Relaxed structures from a DFT study of Al substituting for Ti at the (131) twin boundary in C54 TiSi2

They can include metastable forms and reference structures, such as a clean host or a free molecule. Learned potentials proposed many of the starting structures, and made any amorphous part.

A periodic cell (AlSi96Ti47), relaxed in r2SCAN with the first 24 atoms held:
144
Lattice="6.2638 7.4844 0 -3.5063 7.4844 0 0 0 27.4326" pbc="T T T"
Ti 1.402 2.964 0.413
Si 0.336 5.353 0.404
Si -0.906 8.06 0.448
Si 3.979 8.061 0.448
Ti 2.78 10.448 0.413
Si 1.715 12.837 0.404
Si 0.205 0.773 0.925
Si 1.583 8.257 0.925
Ti -2.142 5.871 0.962
Ti 2.743 5.87 0.962
Si -1.057 3.393 1.124
Si 0.322 10.877 1.124
Si 1.327 4.375 25.55
Ti 0.109 6.912 25.626
Ti 4.994 6.912 25.626
Si 2.706 11.86 25.55
Si -0.995 9.371 25.68
Si 3.89 9.371 25.68
Si -2.344 6.435 25.895
Si 2.541 6.435 25.895
Si 0.037 1.687 26.008
Si 1.417 9.171 26.008
Ti -1.098 4.062 26.09
Ti 0.281 11.545 26.09
Ti 0.251 6.975 2.624
Ti 5.134 6.972 2.618
Si 1.451 4.504 2.732
Si -0.923 9.434 2.666
Si 3.961 9.43 2.659
Si 2.829 11.984 2.724
Ti 0.148 2.379 3.228
Si -0.998 4.834 3.22
Si 3.887 4.833 3.226
Ti 1.528 9.862 3.23
Si -2.198 7.37 3.285
Si 2.689 7.37 3.291
Si 2.805 13.479 4.945
Ti 2.605 3.526 4.99
Si 1.428 6.005 4.962
Si 0.275 8.527 5.01
Si 5.159 8.521 4.995
Ti 3.982 11.002 4.975
Ti -1.017 6.39 5.522
Ti 3.871 6.389 5.532
Si -2.171 8.862 5.488
Si 2.713 8.856 5.497
Si 0.162 3.912 5.552
Si 1.544 11.394 5.558
Si -1.114 2.503 7.183
Ti -3.438 7.51 7.23
Si 0.274 10.001 7.21
Si -2.28 5.032 7.261
Si 2.612 5.065 7.299
Ti 1.444 7.531 7.268
Ti 1.332 2.923 7.813
Si 0.161 5.4 7.775
Ti 2.709 10.384 7.82
Si 1.542 12.875 7.79
Si -1.007 7.931 7.861
Si 3.891 7.909 7.854
Si -0.018 1.573 9.432
Si -2.281 6.441 9.382
Ti -1.115 4.04 9.497
Si 2.619 6.543 9.538
Ti 0.272 11.54 9.527
Si 1.43 9.046 9.57
Si -0.993 9.424 10.018
Si 1.337 4.45 10.099
Si 3.858 9.401 10.073
Si 2.711 11.908 10.132
Ti 0.146 6.915 10.162
Ti 5.074 6.916 10.194
Al -2.27 7.946 11.592
Si 0.026 3.197 11.757
Si 1.424 10.582 11.812
Ti 2.675 8.069 11.889
Si -1.106 5.569 11.973
Si 3.75 5.581 11.977
Si 1.354 5.816 12.326
Si 0.2 8.539 12.263
Si 5.175 8.57 12.289
Si 2.704 13.241 12.344
Ti 2.457 3.401 12.387
Ti 3.864 10.896 12.381
Si 0.973 1.997 14.013
Ti -0.035 4.504 14.115
Si 2.383 9.564 14.105
Ti 1.329 11.97 14.137
Si -1.25 6.912 14.161
Si 3.607 6.894 14.175
Si 1.154 6.667 14.719
Ti -0.01 9.083 14.742
Ti 4.848 9.067 14.74
Si 2.504 14.16 14.684
Si 2.407 4.042 14.862
Si 3.79 11.517 14.858
Ti -2.396 7.982 16.328
Si -0.078 2.97 16.434
Si -1.213 5.531 16.356
Si 3.657 5.51 16.39
Ti 2.487 7.979 16.374
Si 1.298 10.452 16.47
Ti 2.6 12.587 16.949
Ti 1.213 5.09 16.98
Si 0.051 7.577 17.042
Si 4.938 7.582 17.035
Si -1.146 10.121 16.957
Si 3.746 10.12 16.965
Si -0.051 1.487 18.685
Ti -1.226 3.961 18.708
Si -2.403 6.443 18.724
Si 2.48 6.439 18.742
Si 1.327 8.968 18.697
Ti 0.145 11.439 18.718
Si 0.043 6.105 19.241
Si 4.932 6.1 19.231
Si 1.211 3.572 19.301
Ti -1.114 8.579 19.27
Ti 3.774 8.577 19.267
Si 2.594 11.063 19.294
Si 2.494 4.98 20.939
Si 3.875 12.467 20.935
Ti 1.317 7.451 20.993
Ti 6.202 7.452 20.984
Si 0.156 9.925 21.023
Si 5.04 9.926 21.018
Si 1.225 2.097 21.525
Si 2.603 9.582 21.523
Ti 0.055 4.582 21.557
Si -1.124 7.06 21.59
Si 3.763 7.06 21.589
Ti 1.435 12.067 21.556
Si 5.037 8.458 23.25
Ti 3.878 10.94 23.245
Ti 2.499 3.453 23.25
Si 1.348 5.941 23.281
Si 0.152 8.456 23.253
Si 2.726 13.427 23.278
Si 0.052 3.068 23.841
Si -1.085 5.585 23.777
Si 3.801 5.584 23.777
Si 1.433 10.553 23.84
Ti -2.285 8.082 23.87
Ti 2.601 8.082 23.87

A periodic cell (AlSi96Ti47), relaxed in r2SCAN with the first 24 atoms held:
144
Lattice="6.2638 7.4844 0 -3.5063 7.4844 0 0 0 27.4326" pbc="T T T"
Ti 1.402 2.964 0.413
Si 0.336 5.353 0.404
Si -0.906 8.06 0.448
Si 3.979 8.061 0.448
Ti 2.78 10.448 0.413
Si 1.715 12.837 0.404
Si 0.205 0.773 0.925
Si 1.583 8.257 0.925
Ti -2.142 5.871 0.962
Ti 2.743 5.87 0.962
Si -1.057 3.393 1.124
Si 0.322 10.877 1.124
Si 1.327 4.375 25.55
Ti 0.109 6.912 25.626
Ti 4.994 6.912 25.626
Si 2.706 11.86 25.55
Si -0.995 9.371 25.68
Si 3.89 9.371 25.68
Si -2.344 6.435 25.895
Si 2.541 6.435 25.895
Si 0.037 1.687 26.008
Si 1.417 9.171 26.008
Ti -1.098 4.062 26.09
Ti 0.281 11.545 26.09
Ti 0.249 6.968 2.62
Ti 5.134 6.967 2.619
Si 1.45 4.496 2.729
Si -0.925 9.426 2.663
Si 3.959 9.425 2.663
Si 2.828 11.979 2.726
Ti 0.147 2.37 3.227
Si -1 4.826 3.225
Si 3.887 4.826 3.227
Ti 1.526 9.853 3.227
Si -2.2 7.36 3.29
Si 2.686 7.361 3.29
Ti 2.6 3.509 4.982
Si 1.422 5.984 4.959
Si 0.27 8.51 5.001
Si 5.154 8.51 5.001
Ti 3.978 10.989 4.978
Si 2.8 13.465 4.954
Ti -1.023 6.375 5.527
Ti 3.864 6.373 5.529
Si -2.174 8.847 5.496
Si 2.707 8.845 5.5
Si 0.157 3.893 5.559
Si 1.537 11.375 5.562
Si -1.116 2.487 7.202
Ti -3.444 7.496 7.242
Si 0.263 9.972 7.208
Si -2.285 5.022 7.279
Si 2.601 5.03 7.285
Ti 1.437 7.504 7.257
Ti 1.327 2.89 7.815
Si 0.155 5.372 7.784
Si -1.008 7.894 7.85
Si 3.882 7.888 7.849
Ti 2.702 10.367 7.821
Si 1.536 12.855 7.79
Si 0.044 1.524 9.526
Ti -1.117 4.013 9.507
Si -2.283 6.484 9.49
Si 2.608 6.5 9.51
Ti 0.261 11.496 9.514
Si 1.428 9.018 9.568
Si 3.867 9.37 10.045
Si 1.327 4.402 10.093
Ti 0.154 6.877 10.146
Si -1.015 9.373 10.061
Si 2.706 11.884 10.114
Ti 5.047 6.88 10.156
Si 0.058 3.087 11.777
Ti -2.237 7.995 11.789
Si 1.415 10.531 11.787
Si -1.142 5.54 11.906
Si 3.754 5.57 11.949
Ti 2.66 8.027 11.851
Si 5.121 8.52 12.227
Si 1.336 5.782 12.263
Si 2.715 13.263 12.315
Ti 2.492 3.376 12.424
Si 0.205 8.484 12.357
Ti 3.846 10.878 12.38
Si 0.982 2.018 14.016
Ti -0.036 4.519 14.107
Si 3.621 6.92 14.142
Si -1.262 6.982 14.071
Si 2.378 9.522 14.065
Ti 1.325 11.976 14.123
Si 1.181 6.713 14.618
Ti 4.855 9.099 14.72
Si 2.511 14.179 14.678
Si 2.395 4.201 14.84
Si 3.792 11.541 14.842
Al -0.051 9.15 14.901
Si -1.21 5.57 16.31
Ti -2.369 8.013 16.336
Si -0.081 2.998 16.427
Si 3.679 5.559 16.415
Ti 2.486 8.017 16.363
Si 1.316 10.512 16.536
Si 3.754 10.16 16.947
Ti 2.616 12.623 16.948
Ti 1.221 5.122 16.956
Si 4.951 7.627 17.022
Si -1.177 10.189 17.045
Si 0.07 7.546 17.123
Si -0.041 1.512 18.695
Ti -1.22 3.984 18.707
Si -2.39 6.463 18.726
Si 1.334 9.009 18.692
Ti 0.157 11.476 18.734
Si 2.489 6.463 18.751
Si 0.047 6.125 19.243
Si 4.942 6.138 19.229
Si 1.216 3.6 19.313
Ti -1.104 8.599 19.268
Ti 3.779 8.608 19.252
Si 2.608 11.093 19.292
Si 2.5 5.002 20.947
Si 3.882 12.484 20.94
Ti 1.324 7.465 20.997
Ti 6.211 7.467 20.989
Si 0.16 9.938 21.03
Si 5.046 9.939 21.02
Si 1.229 2.111 21.529
Si 2.608 9.596 21.52
Ti 1.44 12.082 21.55
Ti 0.06 4.597 21.559
Si -1.116 7.075 21.59
Si 3.77 7.08 21.589
Ti 2.501 3.464 23.25
Si 5.04 8.469 23.25
Ti 3.88 10.948 23.245
Si 1.348 5.949 23.288
Si 0.154 8.466 23.255
Si 2.729 13.434 23.279
Si 0.055 3.074 23.843
Si -1.084 5.59 23.779
Si 3.802 5.593 23.774
Si 1.435 10.561 23.839
Ti -2.283 8.088 23.87
Ti 2.603 8.088 23.868

A periodic cell (AlSi96Ti47), relaxed in r2SCAN with the first 24 atoms held:
144
Lattice="6.2638 7.4844 0 -3.5063 7.4844 0 0 0 27.4326" pbc="T T T"
Ti 1.402 2.964 0.413
Si 0.336 5.353 0.404
Si -0.906 8.06 0.448
Si 3.979 8.061 0.448
Ti 2.78 10.448 0.413
Si 1.715 12.837 0.404
Si 0.205 0.773 0.925
Si 1.583 8.257 0.925
Ti -2.142 5.871 0.962
Ti 2.743 5.87 0.962
Si -1.057 3.393 1.124
Si 0.322 10.877 1.124
Si 1.327 4.375 25.55
Ti 0.109 6.912 25.626
Ti 4.994 6.912 25.626
Si 2.706 11.86 25.55
Si -0.995 9.371 25.68
Si 3.89 9.371 25.68
Si -2.344 6.435 25.895
Si 2.541 6.435 25.895
Si 0.037 1.687 26.008
Si 1.417 9.171 26.008
Ti -1.098 4.062 26.09
Ti 0.281 11.545 26.09
Ti 0.256 6.97 2.626
Ti 5.14 6.97 2.625
Si 1.457 4.497 2.733
Si -0.92 9.428 2.666
Si 3.966 9.427 2.667
Si 2.834 11.982 2.732
Ti 0.152 2.372 3.232
Si -0.993 4.827 3.224
Si 3.893 4.83 3.229
Ti 1.532 9.857 3.232
Si -2.191 7.362 3.291
Si 2.694 7.364 3.293
Ti 2.615 3.511 4.991
Si 1.438 5.984 4.962
Si 0.282 8.513 5.005
Si 5.168 8.516 5.012
Ti 3.994 10.999 4.99
Si 2.814 13.473 4.966
Ti -1.008 6.377 5.531
Ti 3.876 6.38 5.541
Si -2.165 8.85 5.505
Si 2.721 8.855 5.501
Si 0.173 3.894 5.563
Si 1.554 11.383 5.564
Si -1.096 2.501 7.213
Si 0.286 9.979 7.209
Si -2.264 5.036 7.297
Si 2.622 5.027 7.292
Ti -3.43 7.506 7.265
Ti 1.463 7.504 7.253
Ti 1.346 2.888 7.832
Si 0.178 5.372 7.785
Si -0.983 7.896 7.847
Ti 2.721 10.381 7.837
Si 1.552 12.86 7.81
Si 3.899 7.91 7.857
Ti -1.077 4.039 9.543
Si -2.259 6.517 9.519
Si 2.639 6.515 9.513
Ti 0.285 11.489 9.546
Si 0.061 1.554 9.573
Si 1.44 9.018 9.558
Si -0.999 9.313 9.984
Si 1.346 4.452 10.056
Ti 0.188 6.869 10.132
Ti 5.066 6.894 10.149
Si 3.878 9.395 10.052
Si 2.739 11.924 10.139
Si 1.516 10.53 11.784
Si 0.082 3.136 11.851
Ti -2.194 8.116 11.935
Ti 2.689 8.06 11.879
Si -1.127 5.632 11.974
Si 3.782 5.642 11.962
Si 0.275 8.388 12.205
Si 5.135 8.549 12.176
Al 2.578 3.376 12.291
Si 1.34 5.844 12.312
Si 2.738 13.312 12.289
Ti 3.883 10.925 12.379
Ti -0.065 4.547 14.143
Si 2.412 9.613 14.104
Ti 1.323 12.001 14.103
Si 1.015 2.159 14.157
Si -1.25 6.925 14.182
Si 3.617 6.91 14.167
Ti -0.03 9.161 14.606
Si 1.143 6.715 14.678
Ti 4.878 9.105 14.674
Si 2.511 14.196 14.656
Si 2.377 4.106 14.83
Si 3.779 11.584 14.838
Si -1.231 5.543 16.389
Si 3.645 5.546 16.389
Ti -2.414 7.988 16.362
Ti 2.48 7.998 16.352
Si 1.279 10.461 16.448
Si -0.105 2.99 16.459
Si -1.16 10.144 16.939
Si 3.727 10.143 16.938
Ti 2.578 12.599 16.948
Ti 1.202 5.119 16.971
Si 0.042 7.616 17.009
Si 4.923 7.605 17.013
Si -0.067 1.503 18.678
Ti -1.241 3.974 18.701
Si -2.422 6.455 18.728
Si 2.471 6.456 18.732
Si 1.317 8.988 18.677
Ti 0.138 11.457 18.699
Si 0.031 6.126 19.218
Si 4.916 6.119 19.229
Ti -1.127 8.595 19.247
Si 1.203 3.589 19.289
Ti 3.759 8.593 19.256
Si 2.581 11.074 19.287
Si 2.487 4.992 20.928
Si 3.866 12.476 20.933
Ti 1.31 7.464 20.98
Ti 6.193 7.462 20.983
Si 0.144 9.936 21.009
Si 5.031 9.936 21.014
Si 1.214 2.108 21.517
Ti 0.048 4.594 21.547
Si 2.594 9.594 21.517
Ti 1.426 12.077 21.549
Si -1.131 7.073 21.58
Si 3.754 7.07 21.586
Ti 2.495 3.46 23.242
Si 0.148 8.465 23.245
Si 5.033 8.464 23.246
Ti 3.874 10.944 23.244
Si 1.342 5.948 23.274
Si 2.721 13.43 23.277
Si 0.05 3.074 23.838
Si -1.088 5.59 23.773
Si 3.796 5.59 23.773
Si 1.428 10.558 23.837
Ti -2.288 8.086 23.868
Ti 2.596 8.086 23.868

A periodic cell (AlSi96Ti47), relaxed in r2SCAN with the first 24 atoms held:
144
Lattice="6.2638 7.4844 0 -3.5063 7.4844 0 0 0 27.4326" pbc="T T T"
Ti 1.402 2.964 0.413
Si 0.336 5.353 0.404
Si -0.906 8.06 0.448
Si 3.979 8.061 0.448
Ti 2.78 10.448 0.413
Si 1.715 12.837 0.404
Si 0.205 0.773 0.925
Si 1.583 8.257 0.925
Ti -2.142 5.871 0.962
Ti 2.743 5.87 0.962
Si -1.057 3.393 1.124
Si 0.322 10.877 1.124
Si 1.327 4.375 25.55
Ti 0.109 6.912 25.626
Ti 4.994 6.912 25.626
Si 2.706 11.86 25.55
Si -0.995 9.371 25.68
Si 3.89 9.371 25.68
Si -2.344 6.435 25.895
Si 2.541 6.435 25.895
Si 0.037 1.687 26.008
Si 1.417 9.171 26.008
Ti -1.098 4.062 26.09
Ti 0.281 11.545 26.09
Ti 0.269 6.978 2.626
Ti 5.154 6.978 2.624
Si 1.468 4.506 2.733
Si -0.907 9.435 2.668
Si 3.978 9.436 2.668
Si 2.848 11.99 2.733
Ti 0.168 2.383 3.221
Si -0.976 4.84 3.219
Si 3.909 4.839 3.216
Ti 1.546 9.867 3.22
Si -2.177 7.374 3.283
Si 2.708 7.375 3.282
Ti 2.641 3.533 4.982
Si 1.465 6.007 4.954
Si 0.312 8.531 4.999
Si 5.197 8.532 5.002
Ti 4.02 11.017 4.985
Si 2.844 13.494 4.957
Ti -0.977 6.403 5.522
Ti 3.907 6.401 5.519
Si -2.13 8.876 5.492
Si 2.753 8.873 5.486
Si 1.579 11.404 5.549
Si 0.202 3.922 5.553
Si -1.047 2.523 7.201
Ti -3.38 7.535 7.246
Ti 1.503 7.537 7.243
Si 0.329 10.007 7.201
Si -2.22 5.071 7.29
Si 2.666 5.067 7.281
Ti 1.395 2.928 7.808
Si 0.224 5.414 7.779
Si -0.939 7.929 7.838
Si 3.946 7.922 7.836
Ti 2.775 10.408 7.793
Si 1.6 12.898 7.772
Si 0.132 1.575 9.53
Ti -1.041 4.074 9.502
Si 2.686 6.536 9.501
Si -2.197 6.556 9.511
Si 1.508 9.07 9.53
Ti 0.345 11.551 9.499
Si -0.928 9.437 10.044
Si 3.958 9.437 10.013
Si 1.412 4.459 10.102
Si 2.791 11.957 10.092
Ti 0.244 6.94 10.173
Ti 5.123 6.93 10.177
Si 1.516 10.565 11.655
Si 0.12 3.177 11.76
Ti -2.081 8.095 11.814
Ti 2.809 8.066 11.787
Si -1.077 5.61 11.933
Si 3.806 5.598 11.917
Si 5.261 8.617 12.23
Si 1.396 5.834 12.349
Si 0.384 8.568 12.329
Si 2.8 13.344 12.343
Ti 2.557 3.425 12.404
Ti 3.915 10.914 12.363
Si 0.914 2.017 14.028
Si 2.295 9.333 13.998
Ti -0.078 4.494 14.11
Si -1.337 6.905 14.135
Si 3.448 7.003 14.126
Al 1.238 11.799 14.17
Si 2.421 14.164 14.642
Ti 4.78 9.064 14.734
Si 1.039 6.675 14.755
Ti -0.125 9.081 14.776
Si 2.29 3.995 14.908
Si 3.754 11.489 14.851
Si -1.282 5.509 16.344
Ti -2.475 7.964 16.34
Si -0.155 2.963 16.438
Si 3.573 5.529 16.448
Ti 2.422 7.964 16.392
Si 1.215 10.365 16.581
Si 3.669 10.116 16.937
Ti 2.515 12.556 16.914
Ti 1.154 5.089 16.972
Si 4.873 7.575 17.026
Si -1.219 10.108 16.986
Si -0.028 7.571 17.057
Si -0.106 1.477 18.687
Ti -1.287 3.944 18.693
Si -2.465 6.415 18.71
Si 1.27 8.95 18.717
Ti 0.092 11.421 18.729
Si 2.428 6.418 18.755
Si -0.011 6.087 19.247
Si 4.882 6.085 19.232
Si 1.155 3.561 19.311
Ti -1.176 8.551 19.283
Ti 3.724 8.563 19.275
Si 2.542 11.049 19.291
Si 2.454 4.97 20.943
Si 3.839 12.457 20.93
Ti 1.28 7.436 20.996
Ti 6.166 7.442 20.975
Si 0.115 9.909 21.027
Si 5 9.917 21.015
Si 1.188 2.089 21.533
Si 2.568 9.57 21.532
Ti 0.019 4.573 21.563
Si -1.161 7.048 21.6
Si 3.732 7.048 21.595
Ti 1.398 12.055 21.554
Si 5.019 8.452 23.249
Ti 3.859 10.934 23.245
Ti 2.479 3.448 23.25
Si 1.326 5.932 23.286
Si 0.133 8.45 23.256
Si 2.704 13.42 23.274
Si 0.035 3.064 23.845
Si -1.102 5.582 23.781
Si 3.784 5.581 23.778
Si 1.415 10.55 23.843
Ti -2.303 8.077 23.874
Ti 2.584 8.078 23.871

A periodic cell (AlSi96Ti47), relaxed in r2SCAN with the first 24 atoms held:
144
Lattice="6.2638 7.4844 0 -3.5063 7.4844 0 0 0 27.4326" pbc="T T T"
Ti 1.402 2.964 0.413
Si 0.336 5.353 0.404
Si -0.906 8.06 0.448
Si 3.979 8.061 0.448
Ti 2.78 10.448 0.413
Si 1.715 12.837 0.404
Si 0.205 0.773 0.925
Si 1.583 8.257 0.925
Ti -2.142 5.871 0.962
Ti 2.743 5.87 0.962
Si -1.057 3.393 1.124
Si 0.322 10.877 1.124
Si 1.327 4.375 25.55
Ti 0.109 6.912 25.626
Ti 4.994 6.912 25.626
Si 2.706 11.86 25.55
Si -0.995 9.371 25.68
Si 3.89 9.371 25.68
Si -2.344 6.435 25.895
Si 2.541 6.435 25.895
Si 0.037 1.687 26.008
Si 1.417 9.171 26.008
Ti -1.098 4.062 26.09
Ti 0.281 11.545 26.09
Ti 0.246 6.972 2.621
Ti 5.132 6.972 2.621
Si 1.448 4.5 2.729
Si -0.927 9.43 2.664
Si 3.958 9.43 2.665
Si 2.827 11.984 2.729
Ti 0.145 2.374 3.23
Si -1.002 4.83 3.228
Si 3.884 4.83 3.227
Ti 1.524 9.858 3.229
Si -2.201 7.367 3.292
Si 2.683 7.366 3.29
Ti 2.596 3.516 4.983
Si 1.418 5.991 4.961
Si 0.265 8.52 5.005
Si 5.15 8.52 5.008
Ti 3.975 11.001 4.986
Si 2.797 13.477 4.962
Ti -1.025 6.382 5.531
Ti 3.859 6.382 5.529
Si -2.182 8.854 5.502
Si 2.703 8.853 5.498
Si 0.155 3.901 5.564
Si 1.532 11.385 5.562
Si -1.122 2.499 7.206
Si 0.255 9.982 7.205
Si -2.289 5.04 7.29
Si 2.595 5.038 7.287
Ti -3.452 7.513 7.26
Ti 1.432 7.513 7.257
Ti 1.317 2.897 7.827
Si 0.148 5.383 7.792
Ti 2.696 10.382 7.816
Si 1.527 12.867 7.788
Si -1.011 7.906 7.859
Si 3.873 7.904 7.854
Si 0.031 1.544 9.549
Ti -1.122 4.037 9.526
Si -2.281 6.517 9.524
Si 2.602 6.509 9.516
Si 1.409 9.029 9.542
Ti 0.254 11.515 9.514
Si 3.843 9.393 10.042
Si 1.325 4.418 10.111
Ti 0.159 6.893 10.142
Ti 5.036 6.891 10.14
Si -1.04 9.384 10.057
Si 2.699 11.901 10.104
Si 0.058 3.118 11.831
Si 1.435 10.594 11.807
Si 3.748 5.598 11.938
Ti -2.232 8.06 11.917
Ti 2.656 8.054 11.87
Si -1.125 5.607 11.952
Si 0.229 8.547 12.201
Si 5.091 8.555 12.169
Si 1.342 5.812 12.286
Si 2.705 13.269 12.257
Ti 2.486 3.436 12.353
Ti 3.853 10.914 12.377
Si 1.023 2.132 14.07
Ti -0.035 4.53 14.125
Si -1.253 6.897 14.129
Si 3.646 6.91 14.145
Si 2.39 9.591 14.097
Ti 1.343 12.003 14.119
Si 1.154 6.715 14.648
Si 2.562 14.221 14.577
Ti -0.028 9.083 14.711
Ti 4.891 9.089 14.703
Si 2.414 4.057 14.836
Si 3.791 11.563 14.832
Ti 2.505 8.002 16.332
Si -0.125 3.044 16.448
Si -1.192 5.479 16.388
Si 3.674 5.544 16.354
Al -2.384 7.989 16.429
Si 1.306 10.48 16.445
Ti 2.611 12.621 16.947
Ti 1.227 5.109 16.954
Si 0.102 7.579 17.038
Si 4.915 7.595 17.042
Si 3.739 10.149 16.96
Si -1.116 10.175 16.955
Ti -1.215 3.966 18.717
Si 2.493 6.458 18.723
Si 1.342 8.996 18.671
Ti 0.167 11.469 18.703
Si -0.056 1.527 18.762
Si -2.393 6.395 18.817
Si 0.053 6.119 19.222
Si 4.939 6.132 19.223
Ti -1.107 8.582 19.238
Si 1.232 3.6 19.298
Ti 3.788 8.596 19.252
Si 2.6 11.079 19.297
Si 2.504 5 20.936
Si 3.884 12.469 20.95
Ti 1.323 7.463 20.974
Ti 6.211 7.452 20.994
Si 0.158 9.931 21.005
Si 5.048 9.929 21.029
Si 1.23 2.099 21.523
Si 2.609 9.589 21.519
Ti 0.069 4.586 21.561
Si -1.111 7.067 21.585
Si 3.769 7.072 21.589
Ti 1.439 12.072 21.552
Ti 2.503 3.461 23.238
Si 0.159 8.463 23.248
Ti 3.882 10.941 23.248
Si 1.35 5.951 23.279
Si 5.041 8.457 23.256
Si 2.728 13.428 23.283
Si 0.06 3.069 23.842
Si -1.08 5.586 23.778
Si 3.804 5.588 23.775
Si 1.435 10.556 23.839
Ti -2.279 8.083 23.867
Ti 2.605 8.086 23.867

A periodic cell (AlSi96Ti47), relaxed in r2SCAN with the first 24 atoms held:
144
Lattice="6.2638 7.4844 0 -3.5063 7.4844 0 0 0 27.4326" pbc="T T T"
Ti 1.402 2.964 0.413
Si 0.336 5.353 0.404
Si -0.906 8.06 0.448
Si 3.979 8.061 0.448
Ti 2.78 10.448 0.413
Si 1.715 12.837 0.404
Si 0.205 0.773 0.925
Si 1.583 8.257 0.925
Ti -2.142 5.871 0.962
Ti 2.743 5.87 0.962
Si -1.057 3.393 1.124
Si 0.322 10.877 1.124
Si 1.327 4.375 25.55
Ti 0.109 6.912 25.626
Ti 4.994 6.912 25.626
Si 2.706 11.86 25.55
Si -0.995 9.371 25.68
Si 3.89 9.371 25.68
Si -2.344 6.435 25.895
Si 2.541 6.435 25.895
Si 0.037 1.687 26.008
Si 1.417 9.171 26.008
Ti -1.098 4.062 26.09
Ti 0.281 11.545 26.09
Ti 0.25 6.973 2.624
Ti 5.135 6.97 2.624
Si 1.449 4.501 2.73
Si -0.927 9.43 2.663
Si 3.962 9.427 2.662
Si 2.827 11.983 2.726
Ti 0.146 2.376 3.237
Si -1.001 4.834 3.225
Si 3.883 4.828 3.225
Ti 1.525 9.855 3.226
Si -2.196 7.368 3.294
Si 2.686 7.364 3.288
Ti 2.595 3.51 4.983
Si 1.421 5.993 4.955
Si 0.265 8.52 5.007
Si 5.151 8.518 5.008
Ti 3.984 10.998 4.979
Si 2.805 13.476 4.96
Ti -1.023 6.387 5.547
Ti 3.864 6.378 5.531
Si -2.184 8.851 5.514
Si 2.707 8.853 5.489
Si 1.538 11.381 5.545
Si 0.159 3.909 5.562
Si -1.108 2.515 7.202
Si 0.26 9.991 7.199
Si -2.286 5.046 7.303
Si 2.595 5.048 7.288
Ti -3.455 7.505 7.281
Ti 1.438 7.519 7.259
Si 1.531 12.8 7.692
Ti 1.329 2.911 7.838
Si 0.153 5.389 7.806
Si 3.859 7.947 7.792
Ti 2.709 10.382 7.826
Si -1.008 7.923 7.88
Ti -1.127 4.024 9.527
Si -2.251 6.5 9.514
Si 2.549 6.498 9.479
Si 1.403 9.033 9.546
Ti 0.261 11.543 9.521
Si 0.049 1.557 9.571
Al 5.009 6.797 10.005
Si 1.321 4.416 10.145
Si -1.031 9.401 10.059
Si 3.818 9.423 10.063
Si 2.717 11.844 10.141
Ti 0.154 6.896 10.163
Si 1.425 10.59 11.845
Si 0.042 3.092 11.862
Ti 2.664 8.046 11.883
Ti -2.23 8.069 11.912
Si -1.121 5.602 11.981
Si 3.748 5.604 11.996
Si 0.228 8.53 12.198
Si 5.101 8.496 12.162
Si 1.341 5.795 12.308
Ti 2.475 3.426 12.372
Ti 3.851 10.919 12.376
Si 2.749 13.309 12.364
Si 1.038 2.117 14.128
Ti -0.027 4.521 14.145
Si 2.412 9.588 14.109
Ti 1.355 12.009 14.122
Si -1.244 6.912 14.18
Si 3.645 6.922 14.174
Si 1.163 6.709 14.663
Ti 0.005 9.097 14.695
Ti 4.893 9.103 14.684
Si 2.53 14.18 14.712
Si 2.431 4.083 14.846
Si 3.803 11.565 14.853
Si -1.209 5.538 16.387
Si 3.68 5.536 16.388
Ti -2.38 7.996 16.359
Ti 2.501 7.997 16.355
Si -0.074 2.982 16.455
Si 1.305 10.461 16.462
Si 3.758 10.136 16.949
Ti 1.229 5.112 16.954
Si 0.066 7.601 17.021
Si 4.95 7.605 17.025
Si -1.131 10.142 16.95
Ti 2.606 12.59 16.965
Si -0.044 1.496 18.69
Ti -1.223 3.969 18.709
Si -2.397 6.451 18.735
Si 2.487 6.451 18.734
Si 1.334 8.981 18.688
Ti 0.157 11.455 18.708
Si 0.05 6.115 19.23
Si 4.935 6.116 19.23
Si 1.22 3.586 19.29
Ti -1.106 8.589 19.26
Ti 3.778 8.59 19.26
Si 2.599 11.071 19.291
Si 2.5 4.99 20.932
Si 3.878 12.472 20.934
Ti 1.321 7.458 20.986
Ti 6.207 7.459 20.987
Si 0.159 9.933 21.016
Si 5.043 9.933 21.018
Si 1.228 2.105 21.52
Si 2.606 9.588 21.521
Ti 0.06 4.59 21.552
Si -1.119 7.067 21.586
Si 3.766 7.067 21.587
Ti 1.439 12.074 21.553
Ti 2.501 3.459 23.245
Si 0.155 8.462 23.248
Si 5.039 8.463 23.249
Ti 3.88 10.943 23.247
Si 1.349 5.946 23.279
Si 2.728 13.431 23.278
Si 0.055 3.072 23.839
Si -1.082 5.588 23.774
Si 3.802 5.588 23.775
Si 1.434 10.556 23.839
Ti -2.282 8.085 23.869
Ti 2.603 8.085 23.869
